Relaxed structures: amorphous La88Hf12 oxynitride with 18% N

A learned potential made each cell by melting and quenching, and DFT then relaxed it at 0 K.

A cell of the glass, with its volume free (Hf5La37N11O49), relaxed in r2SCAN+rVV10:
102
Lattice="12.0863 0 0 0 12.0863 0 0 0 12.0863" pbc="T T T"
O 2.486 5.219 0.051
O 1.968 8.576 0.127
O 6.923 11.302 0.051
La 4.669 3.844 0.446
La 1.939 1.478 0.487
La 7.694 1.466 0.684
O 9.834 3.795 0.841
La 6.941 6.719 0.849
N 4.003 11.599 0.933
La 0.036 4.839 1.241
Hf 5.414 10.066 1.354
La 2.952 7.05 1.635
O 7.152 8.775 1.788
La 1.782 10.231 1.779
O 0.48 2.655 1.922
O 6.577 3.1 1.907
O 4.925 5.697 1.866
La 8.883 10.421 1.958
O 3.585 2.64 2.062
N 11.321 10.898 2.267
N 4.21 9.056 2.705
O 9.009 1.132 2.797
La 8.965 3.705 2.898
O 1.781 5.277 2.911
N 6.415 11.276 2.949
O 7.605 5.623 2.996
O 11.037 5.714 3.04
La 4.502 0.603 3.119
La 11.36 0.835 3.087
O 1.999 0.448 3.42
N 1.225 8.063 3.357
La 1.958 3.093 3.73
La 5.558 4.614 3.802
N 9.044 9.309 4.073
Hf 0.543 6.324 4.272
La 6.533 9.201 4.264
La 11.417 9.611 4.346
La 9.183 6.794 4.373
La 7.743 0.39 4.896
La 3.113 8.391 4.931
O 6.45 2.503 5.028
O 3.83 3.366 5.102
O 9.558 4.276 5.127
O 11.679 11.886 5.063
O 0.85 4.425 5.336
O 4.624 6.099 5.487
O 11.182 7.191 5.469
N 4.29 0.275 5.788
La 1.875 12.048 5.775
O 1.71 6.878 6.019
N 7.621 7.252 6.07
O 5.033 8.707 6.221
O 1.72 9.833 6.182
O 7.064 10.688 6.217
Hf 4.858 2.092 6.346
La 8.032 3.566 6.719
O 10.789 9.803 6.705
N 9.001 1.298 6.784
La 2.82 4.964 6.765
La 11.378 3.741 6.914
Hf 5.896 6.945 6.922
O 0.573 1.707 7.034
La 8.637 9.21 7.17
La 10.908 12.039 7.31
La 0.161 8.19 7.363
La 4.945 10.545 7.654
O 3.619 2.907 7.812
O 6.439 5.093 7.784
O 6.217 2.179 7.879
O 1.003 4.453 8.423
N 9.467 4.086 8.627
O 9.912 7.804 8.811
N 6.529 7.988 8.774
O 3.873 6.024 8.89
La 7.97 0.937 8.97
La 1.834 1.699 9.05
O 9.272 11.085 9.086
O 0.333 11.553 9.146
La 8.277 6.153 9.227
O 3.324 11.884 9.167
La 5.242 3.822 9.322
O 3.807 8.946 9.252
O 6.354 11.296 9.325
O 0.696 8.058 9.606
Hf 5.008 7.507 9.981
La 1.695 5.93 10.129
La 2.025 10.018 10.204
La 7.683 9.726 10.59
La 10.506 3.471 10.675
O 0.275 2.026 10.837
La 4.888 0.301 10.87
O 3.411 2.34 10.925
O 5.865 5.707 10.895
O 9.323 1.38 10.992
O 6.268 2.275 11.031
La 10.807 7.908 10.985
La 11.022 11.797 10.988
O 11.639 5.679 11.19
O 8.604 7.155 11.318
O 5.516 8.566 11.696
O 9.76 9.899 11.759
O 1.131 11.472 11.947

A cell of the glass, with its volume free (Hf5La37N11O49), relaxed in r2SCAN+rVV10:
102
Lattice="12.1336 0 0 0 12.1336 0 0 0 12.1336" pbc="T T T"
La 1.022 7.798 0.384
La 4.439 9.443 0.398
O 12.079 1.92 0.643
Hf 4.229 2.954 0.84
La 7.283 4.071 0.842
La 10.537 10.825 0.808
La 9.948 6.449 0.983
N 6.481 7.572 1.155
La 7.139 0.479 1.421
O 11.886 5.035 1.548
Hf 7.82 9.176 1.469
La 4.276 6.225 1.614
O 3.738 1.157 1.656
O 2.763 4.111 1.721
O 6.193 10.458 1.697
La 1.766 11.925 1.82
La 10.538 2.942 2.22
O 0.218 9.867 2.247
O 8.313 2.3 2.277
O 2.124 7.047 2.375
O 8.873 10.849 2.413
O 5.426 3.546 2.457
O 8.699 5.054 2.53
O 9.199 8.071 2.552
O 3.338 10.274 2.55
O 10.922 1.064 3.41
La 1.21 5.22 3.522
O 6.385 0.628 3.632
La 7.372 7.012 3.739
La 1.893 8.918 3.784
O 4.985 6.703 3.91
O 1.947 0.626 4.049
La 3.919 1.903 3.967
La 5.272 10.662 4.017
La 7.059 3.435 4.231
O 11.438 3.928 4.156
La 10.687 9.229 4.308
La 8.936 0.39 4.492
O 0.099 6.957 4.766
O 6.522 8.897 4.855
La 0.192 1.938 5.124
O 2.217 3.547 5.096
La 10.185 5.575 5.328
O 7.661 5.382 5.361
O 9.278 7.725 5.505
O 4.361 0.248 5.582
O 5.076 3.299 5.603
N 3.572 9.274 5.556
N 0.477 9.982 5.56
Hf 4.725 7.648 5.726
O 9.505 10.653 5.727
N 7.832 2.029 5.86
La 2.316 11.414 6.171
O 10.398 1.34 6.306
Hf 3.542 4.305 6.432
N 3.418 6.317 6.624
La 1.2 7.992 6.949
La 8.006 9.198 6.911
O 0.967 0.925 7.064
La 5.915 1.309 7.053
Hf 9.073 2.562 7.389
N 9.869 4.483 7.366
O 5.885 7.994 7.394
O 6.668 11.129 7.529
La 11.013 11.458 7.517
La 7.46 5.641 7.702
O 7.272 3.389 8.289
N 3.543 3.586 8.297
La 4.771 9.983 8.332
O 12.029 9.394 8.462
O 0.97 6.298 8.569
O 2.786 8.722 8.662
O 9.257 10.306 8.722
O 9.277 1.187 8.883
La 1.811 1.982 8.929
O 3.12 11.854 8.884
O 8.554 7.306 8.976
La 11.243 5.253 9.252
La 3.292 6.498 9.271
O 5.879 1.12 9.389
O 5.75 5.818 9.436
O 0.078 0.122 9.687
La 5.426 3.505 9.829
La 7.725 11.637 9.837
La 10.339 8.606 9.946
N 0.061 3.314 10.032
La 1.465 10.351 9.954
N 5.543 10.369 10.58
La 10.774 1.513 10.668
La 4.341 0.312 10.915
La 6.996 7.23 10.876
O 3.144 2.575 11.235
O 11.452 6.678 11.249
O 11.933 9.605 11.489
O 8.481 5.466 11.617
N 3.151 7.423 11.718
O 9.041 0.272 11.871
N 8.858 9.102 11.899
O 2.667 11.007 11.949
O 5.954 2.05 12.114
La 1.084 3.828 12.089
O 5.146 4.652 12.092

A cell of the glass, with its volume free (Hf5La36N10O49), relaxed in r2SCAN+rVV10:
100
Lattice="12.135 0 0 0 12.135 0 0 0 12.135" pbc="T T T"
La 5.509 4.857 0.008
O 11.67 11.375 0.038
O 8.839 9.367 0.235
La 4.888 1.5 0.312
La 2.142 7.019 0.302
La 11.244 5.202 0.395
O 8.088 0.887 0.719
La 11.024 9.372 1.143
La 10.596 0.952 1.205
O 5.158 11.319 1.159
O 4.083 6.22 1.456
La 7.45 10.818 1.739
O 5.395 3.088 1.881
O 1.051 5.287 1.94
O 0.598 1.678 2.109
O 9.842 4.406 2.082
O 7.202 5.375 2.055
O 1.852 8.502 2.117
La 7.753 3.107 2.397
O 9.909 11.079 2.39
O 10.895 7.569 2.656
O 6.271 9.108 2.74
La 3.863 9.761 2.771
La 3.262 4.323 2.909
La 5.778 6.87 3.08
La 9.177 6.266 3.423
La 11.697 3.584 3.46
O 9.852 1.915 3.628
La 0.757 7.126 3.641
La 1.501 0.584 3.912
O 7.192 11.652 3.942
N 3.232 2.295 4.089
O 3.442 11.485 4.134
O 4.588 5.502 4.505
O 7 2.995 4.689
La 9.541 11.791 4.675
La 5.229 1.143 4.777
N 4.282 8.75 4.809
N 10.495 5.059 4.911
O 7.369 7.004 4.897
N 1.825 4.963 4.99
O 0.6 2.365 5.22
La 6.558 9.598 5.154
O 12.037 11.54 5.435
O 1.149 8.286 5.646
O 9.358 9.464 5.783
Hf 2.486 3.116 5.851
La 9.148 3.115 5.986
La 3.258 6.972 5.991
La 5.869 4.539 6.193
O 5.314 11.426 6.317
La 3.173 10.558 6.396
O 2.375 0.781 6.718
N 9.089 0.824 6.721
O 4.403 2.758 6.72
La 12.113 5.291 6.697
La 11.579 9.531 6.684
La 8.598 7.43 6.91
La 0.144 1.201 7.157
O 10.842 7.277 7.334
O 7.887 4.894 7.392
O 6.689 8.886 7.44
O 10.908 3.409 7.492
O 4.477 5.78 7.649
O 1.633 3.579 7.708
O 3.543 8.603 7.884
La 6.123 11.062 8.483
O 11.3 11.568 8.491
Hf 9.503 0.293 8.596
O 1.265 6.541 8.648
La 3.395 1.413 8.917
O 0.549 9.247 8.871
O 3.676 11.269 8.928
La 5.584 7.417 9.052
Hf 2.225 8.195 9.253
La 2.814 4.777 9.42
O 8.89 8.057 9.363
N 1.136 1.477 9.698
La 11.546 3.189 9.74
La 8.207 4.378 9.659
La 11.132 7.344 9.657
N 9.22 1.961 9.763
N 8.211 11.378 9.771
O 5.787 0.672 10.313
O 10.252 5.254 10.325
O 6.556 5.775 10.328
La 0.819 11.296 10.32
O 3.485 6.888 10.351
N 6.125 9.399 10.401
Hf 8.122 9.47 10.528
Hf 7.701 1.197 10.908
O 1.015 4.671 11
O 2.284 9.227 11.042
N 3.754 3.341 11.253
La 4.205 10.545 11.275
O 7.032 3.05 11.409
O 2.901 0.366 11.675
O 11.9 7.511 11.875
La 1.614 2.393 12.049
O 11.332 2.834 12.084

A cell of the glass, with its volume free (Hf5La37N11O49), relaxed in r2SCAN+rVV10:
102
Lattice="11.9887 0 0 0 11.9887 0 0 0 11.9887" pbc="T T T"
La 6.515 2.956 0.004
O 9.998 6.766 0.071
O 11.075 1.395 0.603
La 4.745 6.526 0.635
O 2.421 5.627 0.768
O 7.824 10.825 0.858
La 0.129 5.627 1.035
N 5.565 0.817 1.095
O 10.027 4.358 1.068
La 1.063 0.248 1.278
La 3.117 3.546 1.278
O 11.266 10.657 1.578
O 7.844 7.602 1.714
La 10.404 8.473 1.673
O 2.45 10.216 1.796
O 7.776 2.351 1.946
Hf 7.332 0.259 2.146
N 5.498 4.499 2.169
La 7.888 5.328 2.326
O 2.74 1.487 2.408
La 10.174 2.534 2.51
O 0.623 3.565 2.646
O 4.142 7.437 2.689
O 0.011 7.008 2.903
La 4.111 11.426 3.028
O 9.151 0.467 3.262
La 5.208 2.436 3.382
La 2.128 8.324 3.565
N 6.408 11.335 3.706
La 7.312 8.738 3.758
N 9.557 9.024 3.794
O 9.483 4.317 3.923
La 10.948 11.042 3.919
O 3.267 3.835 3.982
Hf 1.654 2.471 4.108
La 4.693 5.797 4.269
N 0.55 0.74 4.412
O 7.003 6.217 4.368
La 11.497 5.363 4.57
O 3.598 9.937 4.83
N 3.591 1.189 5.192
O 6.563 2.291 5.161
O 0.663 9.541 5.205
O 2.677 6.696 5.294
La 8.003 0.281 5.407
N 0.6 3.492 5.655
La 7.916 4.227 5.763
La 10.394 8.572 5.944
La 2.033 11.497 5.867
O 11.896 6.852 6.282
N 7.428 9.145 6.262
O 10.072 11.301 6.286
O 9.077 2.146 6.454
O 5.03 4.456 6.524
O 9.384 5.989 6.463
La 2.557 4.484 6.634
La 5.42 10.102 6.551
La 11.337 1.595 6.701
La 5.007 1.949 6.847
La 1.907 7.904 7.212
O 6.598 0.161 7.33
O 4.269 8.448 7.724
La 7.794 7.178 7.761
La 11.088 5.238 8.012
N 1.575 0.526 8.118
O 7.51 4.15 8.084
O 9.727 8.581 8.213
N 1.511 5.868 8.262
La 8.633 10.572 8.421
O 10.861 3.009 8.473
O 3.301 3.363 8.641
La 8.247 2.061 8.808
La 5.471 4.552 9.029
O 0.854 9.288 9.102
O 6.807 9.38 9.319
Hf 0.497 11.268 9.254
O 10.661 0.139 9.407
O 9.306 6.191 9.523
O 6.146 6.776 9.538
Hf 4.911 8.45 9.635
O 5.888 2.224 9.719
La 3.094 1.335 9.867
La 11.115 7.838 10.109
O 4.112 10.356 10.061
O 7.961 0.038 10.219
La 2.284 5.147 10.273
O 3.423 7.363 10.535
La 11.585 2.449 10.587
O 11.609 4.893 10.618
O 8.992 3.01 10.787
O 9.678 9.369 11.025
N 1.381 11.704 10.972
Hf 9.375 4.97 11.185
La 6.043 11.182 11.171
O 1.887 2.77 11.297
O 4.527 4.379 11.311
La 7.757 7.889 11.378
La 2.278 9.344 11.519
O 5.578 8.672 11.719
La 9.776 11.555 11.732
O 7.491 5.325 11.823
O 0.527 7.926 11.98

A cell of the glass, with its volume free (Hf5La37N11O49), relaxed in r2SCAN+rVV10:
102
Lattice="12.127 0 0 0 12.127 0 0 0 12.127" pbc="T T T"
O 7.475 1.746 0.031
O 1.867 4.301 0.192
N -0.001 10.031 0.215
N 9.316 11.292 0.227
O 4.945 6.164 0.388
La 4.548 8.658 0.392
O 6.386 11.453 0.59
O 2.276 8.005 0.798
N 8.326 5.247 1.016
La 2.259 2.194 1.328
O 6.763 8.225 1.339
La 10.276 9.277 1.267
Hf 8.129 0.2 1.443
La 7.106 3.341 1.7
La 1.694 5.907 2.022
N 10.936 6.649 1.975
O 2.456 12.031 1.99
La 11.113 2.807 2.08
La 1.564 9.949 2.071
O 8.988 1.995 2.211
La 4.716 12.004 2.299
La 5.791 6.337 2.546
Hf 9.246 5.78 2.779
N 4.252 9.649 2.79
O 1.033 3.726 3.006
O 6.568 1.272 3.085
O 3.804 1.989 3.125
O 11.691 9.566 3.236
N 8.484 11.185 3.189
O 11.971 0.987 3.28
O 3.857 5.415 3.297
La 7.24 9.24 3.323
O 10.276 4.338 3.793
N 7.255 4.693 3.799
O 8.714 7.392 3.966
O 1.273 6.664 4.214
La 10.738 11.456 4.445
La 1.878 1.077 4.522
La 5.146 3.171 4.596
La 11.297 7.717 4.631
Hf 7.378 0.251 4.677
O 5.55 7.78 4.679
Hf 4.389 9.667 4.818
N 6.079 10.839 5.121
La 0.275 4.469 5.191
O 3.164 11.268 5.23
La 8.799 3.07 5.257
La 3.46 6.425 5.366
N 9.199 0.608 5.813
La 7.237 6.382 5.834
N 6.531 1.69 6.018
O 3.61 2.149 6.044
O 0.416 11.977 5.994
O 11.116 9.524 6.123
O 1.06 2.545 6.216
O 5.24 5.088 6.322
O 3.296 8.636 6.324
O 10.656 3.477 6.634
O 2.241 4.859 6.625
O 11.67 6.342 6.621
La 4.731 0.288 6.89
O 8.025 4.474 6.977
La 1.433 10.214 7.054
O 8.82 7.301 7.348
La 11.51 1.441 7.413
Hf 2.572 3.027 7.601
La 8.168 0.134 7.975
La 10.008 5.331 7.989
La 6.134 3.596 8.107
La 10.331 8.86 8.149
O 3.274 11.093 8.224
La 1.472 6.383 8.359
O 0.434 8.512 8.587
O 1.33 1.915 8.74
O 4.188 1.976 8.684
La 4.567 9.257 8.955
O 6.263 11.289 9.113
O 7.439 1.863 9.175
O 2.497 4.33 9.239
O 9.43 10.755 9.249
O 0.694 11.165 9.424
O 10.552 1.884 9.567
O 3.091 7.618 9.591
O 11.882 5.6 9.707
La 2.519 0.295 10.081
O 9.023 5.315 10.129
N 6.2 4.215 10.414
La 0.462 3.382 10.496
O 6.05 8.455 10.54
La 5.801 1.074 10.733
La 8.81 3.08 10.714
La 1.394 9.012 10.745
La 7.796 10.02 10.952
O 3.458 10.247 10.973
La 11.177 11.915 10.97
La 3.985 4.513 11.082
La 7.15 6.363 11.238
O 9.236 8.145 11.349
O 0.88 1.327 11.651
La 10.55 6.104 11.762
O 4.008 2.009 11.888
O 10.81 3.685 12.012

A cell of the glass, with its volume free (Hf5La37N11O49), relaxed in r2SCAN+rVV10:
102
Lattice="12.1097 0 0 0 12.1097 0 0 0 12.1097" pbc="T T T"
La 4.251 2.782 0.166
O 3.063 0.295 0.306
N 12.001 4.366 0.349
O 6.594 7.513 0.446
O 6.17 10.59 0.403
O 3.394 6.972 0.697
La 10.559 2.49 0.755
N 12.068 7.164 0.805
O 6.059 1.466 1.106
O 8.712 4.022 1.203
La 0.841 11.73 1.198
La 1.778 5.379 1.71
O 9.419 7.958 1.655
O 8.875 1.073 1.782
La 5.322 5.965 1.797
O 10.887 10.647 1.777
La 10.064 5.696 1.999
O 1.243 9.538 1.975
Hf 11.357 8.695 2.099
La 4.609 11.889 2.14
La 7.294 9.088 2.273
O 11.782 1.327 2.44
O 3.163 3.342 2.537
La 7.357 2.551 2.813
O 6.05 4.412 3.387
O 6.448 7.322 3.515
O 5.371 9.994 3.464
La 9.975 12.035 3.467
La 1.392 2.15 3.589
O 0.267 4.532 3.645
N 2.434 12.072 3.616
O 3.421 6.104 3.805
O 9.303 4.992 4.029
N 11.741 8.105 4.012
O 5.6 0.905 4.061
N 8.533 10.212 4.079
La 1.328 9.927 4.476
La 4.227 3.904 4.693
O 8.978 2.005 4.751
La 4.582 8.08 4.845
La 1.149 6.392 4.923
O 11.453 10.907 4.936
La 7.404 5.834 5.016
La 6.705 11.078 5.24
La 10.752 3.798 5.323
La 3.67 0.074 5.625
La 9.88 9.043 5.656
O 0.435 2.215 5.777
O 2.349 8.172 6.001
O 6.195 4.123 6.121
O 4.634 10.045 6.242
O 8.715 6.948 6.595
O 5.868 7.079 6.618
O 3.746 2.104 6.674
O 2.938 4.885 6.658
O 11.881 5.739 6.665
La 11.772 0.049 6.846
La 7.828 2.402 6.819
O 7.714 9.64 6.873
O 1.883 11.075 6.853
O 6.666 0.433 7.198
O 9.628 3.85 7.541
La 1.838 2.986 7.643
O 10.632 10.313 7.653
O 9.576 0.925 7.875
La 5.194 5.124 7.963
Hf 7.32 7.966 8.02
La 3.378 9.397 7.981
La 10.066 6.1 8.275
La 1.528 6.321 8.354
La 8.226 11.13 8.595
O 0.419 1.274 8.656
La 5.102 1.422 8.761
O 6.544 3.23 8.901
O 3.686 6.909 8.852
N 9.14 8.179 9.021
O 4.016 11.399 9.203
La 10.565 2.412 9.269
O 6.857 6.26 9.294
N 0.332 4.551 9.565
N 6.382 9.128 9.574
La 11.123 9.586 9.753
N 2.925 2.455 9.869
N 0.308 7.549 9.923
O 6.485 0.042 10.117
La 2.001 0.233 10.173
Hf 5.331 10.477 10.617
La 4.95 7.068 10.833
O 3.75 9.204 10.761
O 9.123 10.552 10.833
La 7.626 4.298 10.934
O 9.073 2.12 10.993
Hf 1.228 3.426 11.013
O 9.666 5.967 10.953
O 0.738 10.567 11.143
Hf 11.643 6.028 11.196
La 8.385 8.225 11.207
O 0.276 1.66 11.461
N 5.652 4.637 11.915
La 7.866 0.208 12.012
O 2.631 4.393 12.009
La 1.845 8.548 11.967
